Relaxed structures: AuPb3 with Zn on 3 of 8 Au sites and Al on 10 of 24 Pb sites

The cell and atoms relaxed within their starting symmetry. The learned potential PET-MAD chose the sites of any additives.

The crystal (Al10Au5Pb14Zn3), relaxed in r2SCAN:
32
Lattice="9.7577 0.0558 -0.5667 1.0897 8.7056 -0.2066 3.6449 3.2479 8.9666" pbc="T T T"
Pb 9.723 2.142 0.115
Al 4.537 3.909 0.273
Pb 10.289 7.723 0.887
Al 5.19 6.567 1.334
Pb 7.276 9.264 1.308
Au 7.742 6.377 1.65
Al 7.116 3.899 1.855
Pb 3.071 1.821 1.981
Pb 10.1 4.468 2.29
Zn 4.767 4.392 2.915
Pb 3.074 6.762 3.334
Pb 10.962 9.68 3.624
Zn 6.027 6.982 3.787
Al 8.557 6.342 4.105
Pb 6.162 2.219 4.297
Zn 8.742 3.724 4.732
Pb 2.793 3.82 4.932
Pb 4.504 9.057 5.156
Al 6.334 4.952 5.397
Au 9.652 7.876 5.795
Pb 12.391 6.756 6.079
Al 9.428 10.395 6.102
Al 7.019 7.63 6.218
Al 8.849 5.465 6.697
Pb 10.65 3.224 7.31
Pb 4.838 3.021 7.499
Au 6.565 5.547 7.911
Au 7.884 9.467 7.969
Al 10.548 8.75 8.266
Pb 5.053 8.284 8.401
Al 7.704 3.254 8.531
Au 10.532 6.17 8.482
